Relaxed structures from a DFT study of the gas-phase insertion SiCl4 + SiH2 → SiH2ClSiCl3

They can include metastable forms and fragments. Learned potentials proposed many of the starting structures.

A free molecule (4 Cl, 2 H and 2 Si atoms, singlet), relaxed in ωB97X-D3(BJ):
8
pbc="F F F"
Cl 1.273 1.122 1.995
Si -0.285 0.979 0.669
H -1.549 0.786 1.416
H -0.343 2.209 -0.154
Si 0.136 -0.859 -0.674
Cl -1.372 -1.07 -2.027
Cl 1.888 -0.619 -1.676
Cl 0.251 -2.548 0.451
